Relaxed structures: amorphous Ge8Se52Te40

A learned potential made each cell by melting and quenching, and DFT then relaxed it at 0 K.

A cell of the glass, with its volume free (Ge8Se52Te40), relaxed in r2SCAN+rVV10:
100
Lattice="14.9043 0 0 0 14.9043 0 0 0 14.9043" pbc="T T T"
Te 12.253 0.868 0.02
Ge 7.32 11.772 0.118
Se 1.881 12.337 0.126
Ge 2.937 6.153 0.219
Se 8.515 1.418 0.661
Te 11.813 7.8 0.786
Se 1.815 4.141 0.866
Se 9.551 12.106 0.934
Te 7.132 8.382 1.237
Se 13.827 14.237 1.276
Te 2.546 14.546 1.35
Se 10.466 4.941 1.465
Te 2.379 10.279 1.539
Se 5.966 10.659 1.726
Te 5.08 13.797 2.033
Te 14.239 7.406 2.096
Se 3.238 7.322 2.258
Te 9.349 2.923 2.548
Te 5.276 2.988 2.585
Se 0.043 9.86 2.571
Te 12.955 3.975 2.725
Se 8.751 13.558 2.716
Se 7.245 4.505 2.9
Se 10.248 8.399 2.893
Ge 13.865 0.447 3.455
Se 0.142 2.483 3.477
Te 5.956 7.332 3.523
Se 12.297 11.884 3.513
Se 11.597 0.815 4.061
Ge 10.684 13.522 4.112
Se 3.222 12.868 4.39
Te 2.999 5.396 4.464
Te 5.661 1.252 4.749
Se 11.74 8.153 4.669
Se 4.714 9.658 5.178
Se 14.73 13.93 5.173
Se 7.928 7.752 5.305
Ge 11.747 10.427 5.345
Te 2.151 0.039 5.411
Te 11.893 4.5 5.389
Te 1.973 7.634 5.706
Se 9.452 10.896 5.83
Se 14.553 6.525 5.88
Se 8.724 3.389 6.282
Se 9.915 13.154 6.331
Se 2.409 3.622 6.473
Te 3.856 11.646 6.682
Te 6.214 3.061 6.764
Se 13.436 3.077 6.832
Ge 6.223 8.571 6.754
Te 0.802 10.927 6.814
Ge 0.374 4.652 7.133
Se 9.862 1.534 7.226
Se 13.035 10.591 7.313
Se 5.153 6.771 7.77
Te 9.203 6.459 8.265
Se 7.06 10.145 8.357
Te 13.433 13.586 8.472
Te 7.076 0.513 8.634
Se 1.365 9.162 8.606
Te 4.525 14.469 8.808
Te 10.955 8.367 9.16
Te 14.631 1.117 9.3
Te 11.15 2.146 9.331
Se 0.924 5.381 9.34
Se 12.992 6.844 9.535
Te 4.787 10.41 9.51
Se 9.759 11.848 9.512
Te 2.464 3.332 9.778
Te 4.475 7.754 10.244
Se 8.989 4.891 10.253
Te 7.783 13.262 10.446
Se 5.298 4.688 10.546
Te 1.401 14.124 10.487
Se 0.251 9.518 10.646
Te 12.015 12.567 10.642
Se 3.559 0.504 11.037
Se 9.436 1.959 11.262
Se 13.168 3.143 11.593
Se 7.265 5.676 11.644
Se 13.268 6.804 11.857
Te 9.235 9.126 12.087
Se 2.199 3.592 12.346
Te 1.615 10.961 12.306
Te 9.324 14.591 12.358
Se 11.958 4.981 12.581
Se 14.199 12.668 12.614
Ge 4.525 3.986 12.701
Se 7.177 10.594 12.949
Te 3.722 8.964 12.979
Se 5.81 2.031 13.177
Se 1.769 7.348 13.437
Se 10.711 11.114 13.396
Te 14.397 1.979 13.521
Se 9.463 7.251 13.626
Te 7.904 3.334 13.906
Te 13.112 10.788 14.055
Se 5.129 5.545 14.416
Se 6.275 13.856 14.59
Te 14.43 4.716 14.811

A cell of the glass, with its volume free (Ge8Se52Te40), relaxed in r2SCAN+rVV10:
100
Lattice="14.8804 0 0 0 14.8804 0 0 0 14.8804" pbc="T T T"
Se 14.71 6.903 0.01
Te 9.26 11.558 0.136
Se 5.963 4.738 0.229
Se 11.714 10.622 0.327
Se 7.875 9.408 0.406
Te 4.697 1.261 0.58
Se 6.972 0.043 0.677
Se 4.312 7.916 0.696
Ge 8.027 3.952 1.028
Te 14.067 0.517 1.163
Te 3.372 13.74 1.152
Se 1.345 1.831 1.328
Te 11.502 8.475 1.637
Te 2.029 9.817 1.572
Se 10.278 1.44 1.802
Se 0.375 11.826 2.042
Se 0.436 7.894 2.065
Se 13.144 4.109 2.159
Se 9.61 5.279 2.184
Te 4.717 5.75 2.231
Se 7.705 2.203 2.648
Ge 10.98 3.409 2.91
Se 11.936 13.153 3.044
Te 9.621 14.115 3.572
Te 5.382 2.982 3.699
Se 10.263 9.7 3.733
Se 6.681 11.651 3.776
Te 6.042 14.118 3.828
Te 13.315 0.304 3.881
Se 2.302 0.488 4.116
Se 4.513 8.847 4.454
Te 0.39 11.963 4.63
Se 1.738 4.059 4.774
Te 2.57 7.159 4.842
Se 14.559 9.568 4.946
Se 6.539 7.721 5.033
Se 2.935 11.809 5.076
Se 0.716 1.828 5.184
Te 8.781 11.834 5.24
Se 10.637 3.697 5.253
Se 6.832 4.239 5.452
Se 14.785 5.325 5.468
Te 11.32 8.295 5.602
Ge 3.109 14.059 5.985
Se 5.43 14.375 6.316
Te 9.294 6.621 6.518
Se 7.73 2.461 6.649
Se 11.428 0.253 6.737
Te 12.377 2.593 6.79
Te 3.722 5.752 7.024
Ge 6.335 8.561 7.243
Se 5.706 10.862 7.294
Te 0.461 8.984 7.558
Se 0.766 11.536 7.949
Se 1.89 14.376 7.934
Se 12.379 5.954 8.003
Te 0.013 5.534 8.22
Se 8.393 8.146 8.366
Te 9.513 0.207 8.465
Se 2.411 2.276 8.484
Se 6.296 2.438 8.541
Se 4.43 7.719 8.455
Te 13.306 12.349 8.702
Te 7.302 11.538 9.146
Te 7.013 4.711 9.449
Te 11.771 8.193 9.396
Te 3.202 4.507 9.848
Te 4.982 14.065 9.846
Te 14.545 1.938 9.891
Se 10.506 13.215 9.885
Te 9.599 3.914 10.019
Te 2.891 11.201 10.295
Ge 3.246 1.097 10.412
Te 1.462 8.769 10.405
Se 7.089 0.192 10.934
Se 1.086 0.009 10.99
Te 6.792 9.651 11.114
Ge 13.025 11.251 11.07
Se 14.659 5.889 11.164
Se 10.963 10.18 11.266
Se 12.391 1.748 11.448
Ge 11.557 14.415 11.721
Se 3.932 2.883 11.806
Te 12.74 7.271 11.878
Se 14.695 9.811 12.093
Se 7.962 6.704 12.281
Te 8.16 12.998 12.34
Ge 9.304 4.785 12.411
Te 4.466 10.425 12.437
Se 13.196 13.01 12.714
Se 9.745 14.821 13.262
Se 11.483 5.281 13.364
Te 1.098 1.156 13.604
Se 3.415 6.881 13.595
Se 8.598 2.98 13.804
Se 2.118 13.626 13.817
Te 6.033 12.865 14.242
Te 1.717 5.244 14.433
Te 9.432 7.611 14.423
Te 12.854 3.012 14.776

A cell of the glass, with its volume free (Ge8Se52Te40), relaxed in r2SCAN+rVV10:
100
Lattice="14.9429 0 0 0 14.9429 0 0 0 14.9429" pbc="T T T"
Se 13.5 1.544 0.035
Te 5.043 14.745 0.252
Se 0.566 6.831 0.381
Se 5.15 11.015 0.424
Te 2.116 8.844 0.489
Se 10.339 3.806 0.65
Se 8.641 9.426 0.673
Se 11.959 10.72 0.998
Se 14.806 3.002 1.253
Se 9.791 14.258 1.292
Ge 7.181 11.037 1.645
Te 13.5 7.508 1.823
Se 7.649 13.457 1.952
Te 3.446 11.658 2.548
Se 4.266 6.751 2.59
Se 7.013 4.593 2.736
Se 8.671 8.108 2.67
Te 2.978 2.997 3.106
Se 13.509 3.536 3.14
Se 14.715 14.684 3.185
Te 7.77 2.168 3.49
Te 12.228 13.059 3.534
Se 0.228 10.553 3.557
Ge 4.85 4.734 3.759
Te 10.859 8.847 3.778
Se 6.709 10.277 3.844
Se 5.816 0.869 3.877
Se 5.452 12.305 3.988
Ge 13.523 1.427 4.274
Te 3.366 8.336 4.417
Se 11.338 0.405 4.58
Te 10.055 11.475 4.724
Se 13.337 11.037 4.896
Te 10.787 5.716 4.977
Se 14.434 6.588 4.986
Se 1.946 11.42 4.955
Te 1.996 14.314 5.297
Se 2.491 2.111 5.45
Te 1.87 6.637 5.915
Se 8.12 2.841 6.032
Se 5.013 4.837 6.139
Te 8.463 13.787 6.123
Te 10.668 3.14 6.199
Te 7.369 5.817 6.341
Se 6.972 8.354 6.525
Se 13.663 1.803 6.648
Te 13.386 8.276 6.7
Se 3.759 13.103 6.919
Se 11.331 6.795 7.237
Te 0.571 3.491 7.333
Se 7.853 11.606 7.291
Te 9.869 0.28 8.097
Te 12.98 12.642 8.083
Se 5.977 14.803 8.247
Te 11.462 10.361 8.378
Se 0.811 14.832 8.537
Se 3.811 8.52 8.59
Te 6.343 8.93 8.909
Ge 2.493 13.184 8.925
Se 3.06 4.931 9.037
Te 6.158 12.364 9.133
Se 7.691 1.02 9.375
Te 3.101 2.411 9.352
Te 13.994 4.618 9.515
Se 1.407 11.266 9.916
Se 8.946 7.819 10.199
Se 9.452 4.494 10.3
Te 13.109 2.209 10.425
Te 11.991 13.855 10.41
Se 10.314 2.302 10.465
Se 3.898 13.783 10.804
Te 11.387 7.27 10.892
Ge 3.44 8.333 10.933
Te 0.722 0.62 11.027
Te 12.385 9.818 10.961
Se 5.005 2.4 11.125
Se 1.18 7.56 11.131
Ge 2.475 5.557 11.288
Ge 2.85 11.838 11.699
Se 14.066 13.676 11.909
Se 4.531 6.515 12.031
Te 8.385 14.446 11.983
Se 4.43 10.128 12.118
Te 7.892 4.601 12.365
Te 7.838 8.382 12.447
Se 1.595 3.872 12.695
Se 8.572 10.801 12.719
Ge 3.698 2.79 13.084
Te 6.627 12.685 13.322
Se 13.319 5.221 13.389
Te 11.982 3.229 13.561
Te 0.372 10.343 13.839
Se 1.8 12.441 13.756
Te 10.626 13.962 13.833
Se 2.869 0.792 14.118
Te 9.364 5.805 14.348
Te 6.795 1.822 14.412
Se 12.778 12.196 14.362
Te 5.146 3.981 14.903
Se 12.089 8.569 14.893

A cell of the glass, with its volume free (Ge8Se52Te40), relaxed in r2SCAN+rVV10:
100
Lattice="14.8701 0 0 0 14.8701 0 0 0 14.8701" pbc="T T T"
Se 8.367 4.94 0.33
Te 4.104 6.359 0.333
Se 13.736 4.308 0.431
Ge 1.727 13.036 0.597
Se 8.615 8.705 0.734
Se 5.935 1.97 0.827
Se 12.25 13.116 0.917
Se 10.209 10.418 1.077
Se 0.72 0.148 1.483
Se 0.893 7.479 1.488
Te 0.084 11.235 1.535
Se 3.919 13.065 1.62
Te 6.861 14.816 2.071
Ge 13.661 4.621 2.816
Te 6.263 10.675 2.778
Te 11.718 9.436 2.941
Te 7.772 4.708 3.008
Te 10.352 3.49 3.126
Se 3.796 2.961 3.295
Se 11.619 5.77 3.271
Te 11.783 13.693 3.334
Se 8.749 0.814 3.594
Te 13.287 2.205 3.648
Te 0.827 5.995 3.725
Se 8.065 12.169 3.745
Te 0.509 13.772 3.683
Se 6.636 8.355 3.8
Ge 3.14 13.25 3.899
Se 1.896 2.277 4.491
Te 4.398 5.152 4.461
Se 3.569 10.996 4.734
Se 0.238 9.613 4.986
Se 4.678 14.754 5.014
Te 11.007 11.048 5.061
Te 9.157 7.177 5.536
Se 4.98 8.141 5.468
Se 7.826 1.396 5.67
Se 7.975 3.91 5.661
Te 7.272 13.176 6.082
Ge 2.954 1.018 6.246
Se 0.803 4.706 6.307
Te 13.301 8.406 6.296
Se 5.717 4.257 6.417
Se 9.203 9.482 6.474
Se 13.063 13.243 6.453
Te 13.84 2.339 6.629
Te 1.828 10.778 6.646
Se 11.152 5.941 6.685
Se 12.019 0.411 6.915
Se 1.343 14.258 6.934
Se 9.467 12.704 7.377
Te 14.745 6.55 7.815
Te 2.794 8.174 7.932
Te 5.383 9.353 7.899
Se 3.649 2.229 8.165
Se 13.927 12.308 8.443
Se 10.213 5.207 8.713
Se 6.327 14.152 8.858
Se 7.571 2.951 8.999
Se 4.154 5.785 9.021
Te 11.821 10.864 9.113
Se 2.241 13.817 9.071
Se 14.63 2.199 9.31
Te 7.838 11.922 9.442
Te 6.513 6.869 9.51
Ge 1.927 1.278 9.575
Te 9.261 9.17 9.882
Ge 7.499 0.889 10.162
Te 13.568 9.02 10.336
Se 9.8 0.405 10.554
Se 11.247 6.298 10.552
Se 4.34 10.253 10.633
Se 0.776 10.455 10.597
Te 7.26 4.574 11.063
Te 13.55 14.585 11.068
Se 3.236 5.443 11.16
Se 14.85 4.875 11.33
Te 4.481 3.086 11.604
Te 12.388 4.221 11.603
Se 5.827 11.812 11.588
Se 2.349 1.6 11.867
Te 9.37 13.236 11.979
Se 6.255 0.755 12.182
Te 10.313 9.817 12.376
Se 12.946 12.524 12.538
Se 0.153 6.816 12.677
Te 4.046 8.268 12.745
Ge 0.205 11.517 12.679
Se 2.043 12.978 13.134
Te 13.815 1.41 13.239
Te 7.038 10.465 13.536
Te 9.801 7.385 13.647
Te 7.616 2.455 13.847
Te 6.615 6.402 13.875
Te 11.192 1.911 13.971
Se 0.052 9.777 14.263
Se 4.665 10.057 14.469
Se 2.585 4.397 14.582
Te 10.097 14.349 14.729
Ge 0.629 5.786 14.77

A cell of the glass, with its volume free (Ge8Se52Te40), relaxed in r2SCAN+rVV10:
100
Lattice="14.8561 0 0 0 14.8561 0 0 0 14.8561" pbc="T T T"
Se 4.723 10.979 0.086
Te 0.444 1.819 0.692
Se 10.665 9.704 0.717
Se 1.337 5.765 0.804
Se 3.112 14.373 0.83
Te 8.408 5.331 1.017
Se 6.555 8.03 1.213
Se 14.61 9.235 1.206
Se 6.255 12.338 1.201
Se 12.839 1.69 1.383
Se 13.617 12.561 1.413
Se 12.316 6.12 1.514
Se 9.5 3.086 1.795
Te 5.108 2.466 1.896
Ge 14.499 6.987 1.992
Se 1.393 3.842 2.12
Se 3.1 8.769 2.319
Ge 4.69 13.596 2.491
Ge 12.777 14.414 2.562
Te 1.34 12.291 2.794
Se 10.518 14.2 3.062
Se 6.119 0.536 3.202
Te 5.119 7.314 3.228
Te 10.919 9.586 3.265
Se 1.577 0.857 3.397
Te 9.327 6.274 3.517
Te 8.237 9.688 3.95
Se 7.102 5.11 4.157
Ge 1.75 8.718 4.233
Se 3.68 12.346 4.187
Se 0.176 6.87 4.305
Se 7.791 12.175 4.267
Se 0.263 10.587 4.371
Se 13.85 14.588 4.707
Se 4.565 3.044 4.998
Se 13.832 3.263 4.996
Ge 2.459 1.873 5.28
Se 10.619 2.041 5.474
Te 3.698 5.413 5.695
Te 11.513 14.168 5.744
Se 11.84 11.382 5.867
Se 3.218 8.632 6.107
Te 0.999 3.741 6.417
Te 6.573 6.159 6.498
Te 9.278 7.36 6.533
Se 8.338 12.78 6.525
Se 13.372 8.448 6.669
Se 2.783 0.147 6.899
Se 12.579 5.946 7.011
Te 12.219 3.052 7.12
Se 6.399 13.929 7.168
Te 8.055 2.487 7.492
Te 1.461 9.414 7.932
Te 8.07 9.661 7.933
Te 4.679 12.031 8.017
Se 14.699 12.736 8.007
Ge 12.67 11.515 8.065
Te 13.346 0.092 8.161
Se 6.028 3.5 8.743
Te 0.733 6.402 8.772
Te 10.86 6.398 8.829
Se 13.179 9.305 8.849
Te 2.611 1.728 8.901
Se 6.507 7.95 9.147
Te 9.883 3.104 9.442
Se 11.065 12.57 9.467
Se 3.217 10.029 9.596
Te 3.266 6.006 9.733
Se 14.515 4.121 9.826
Se 4.945 1.717 9.887
Te 6.531 11.339 9.961
Te 7.515 13.885 10.431
Te 10.103 10.493 10.65
Se 2.041 13.098 10.576
Se 10.292 0.831 10.687
Te 7.761 6.32 10.667
Te 13 5.794 11.099
Se 0.442 14.665 11.252
Te 12.567 1.637 11.605
Se 3.941 13.603 11.897
Te 2.389 6.211 12.346
Se 2.252 2.204 12.425
Se 5.458 8.714 12.472
Te 11.47 4.001 12.725
Te 7.99 8.176 12.724
Se 10.794 7.04 12.765
Se 11.41 10.89 12.8
Te 7.869 13.156 13.111
Te 7.465 2.843 13.192
Se 0.234 3.066 13.217
Te 3.908 4.08 13.314
Te 10.551 13.223 13.521
Te 14.422 13.69 13.63
Se 1.127 11.675 13.687
Se 13.974 8.522 13.904
Ge 3.281 12.67 14.022
Se 5.587 1.533 14.347
Te 4.677 7.163 14.32
Te 9.697 1.826 14.441
Ge 11.845 7.802 14.713

A cell of the glass, with its volume free (Ge8Se52Te40), relaxed in r2SCAN+rVV10:
100
Lattice="14.944 0 0 0 14.944 0 0 0 14.944" pbc="T T T"
Ge 13.405 4.621 0.277
Te 11.937 8.377 0.332
Te 4.586 12.35 0.631
Se 14.345 14.102 0.689
Te 7.043 2.916 0.757
Te 8.064 9.653 0.924
Se 12.082 2.721 0.971
Se 10.31 13.744 1.125
Te 3.065 7.213 1.495
Se 12.559 10.755 1.545
Se 4.957 5.536 1.601
Se 1.283 10.337 1.573
Se 6.427 13.77 1.699
Ge 13.607 1.149 1.865
Se 1.624 5.103 2.004
Te 5.342 1.222 2.109
Se 14.342 5.822 2.124
Te 8.9 6.475 2.172
Se 6.099 9.311 2.532
Se 10.707 11.864 2.486
Se 11.219 7.496 2.637
Se 0.697 2.02 2.712
Te 2.904 11.338 3.324
Se 10.039 4.301 3.402
Te 2.239 14.006 3.422
Se 12.481 0.19 3.768
Se 5.321 5.182 3.94
Se 7.401 12.082 3.988
Te 3.539 2.928 4.146
Te 6.813 7.495 4.271
Te 8.639 14.25 4.64
Se 8.564 3.084 4.68
Te 0.096 3.318 4.924
Te 12.382 2.357 5.07
Se 4.577 8.712 5.274
Se 0.575 14.143 5.36
Se 13.641 7.668 5.571
Te 8.046 10.51 5.933
Te 10.765 10.672 6.042
Te 11.347 6.687 6.065
Se 4.119 12.986 6.254
Te 4.65 1.817 6.397
Se 1.073 10.574 6.737
Se 8.688 4.176 6.819
Se 7.417 14.586 6.78
Ge 1.845 12.859 6.912
Te 5.628 4.247 7.311
Ge 4.378 7.49 7.251
Se 3.23 5.387 7.422
Se 0.048 6.97 7.427
Se 11.007 12.871 7.465
Te 13.913 4.579 7.731
Te 10.303 8.296 8.044
Te 0.739 2.501 8.118
Se 6.58 7.191 8.166
Se 14.245 10.827 8.238
Te 4.966 11.941 8.486
Te 8.674 13.024 8.586
Te 8.973 2.28 8.665
Se 12.517 0.676 8.924
Se 3.454 8.929 8.892
Se 1.274 13.796 9.027
Se 9.963 5.948 9.403
Te 11.507 2.964 9.483
Se 5.987 13.953 9.595
Ge 5.452 8.187 10.03
Te 1.777 6.152 10.15
Te 13.013 7.679 10.343
Se 0.161 10.111 10.296
Se 4.02 2.694 10.614
Se 6.626 10.175 10.631
Se 0.199 2.298 10.677
Te 2.051 11.975 10.652
Se 12.722 12.541 10.945
Ge 11.681 14.651 10.926
Te 9.047 14.865 10.925
Ge 1.97 3.759 11.243
Te 9.063 7.033 11.465
Te 7.048 3.372 11.633
Te 3.932 0.341 11.872
Se 5.125 6.913 11.912
Se 11.235 8.554 11.92
Te 14.887 6.753 12.22
Se 9.348 3.956 12.623
Te 3.125 9.134 12.831
Ge 5.579 10.08 12.795
Se 12.166 1.011 12.868
Te 9.724 11.197 13.138
Se 5.648 12.429 13.174
Te 9.701 1.476 13.433
Te 12.361 11.838 13.411
Te 0.286 14.697 13.354
Se 1.951 4.338 13.601
Se 5.696 3.894 13.775
Se 6.871 8.377 13.968
Se 2.692 0.525 14.06
Se 14.929 3.161 14.104
Se 11.78 5.797 14.072
Te 1.72 11.246 14.123
Se 8.608 13.138 14.579
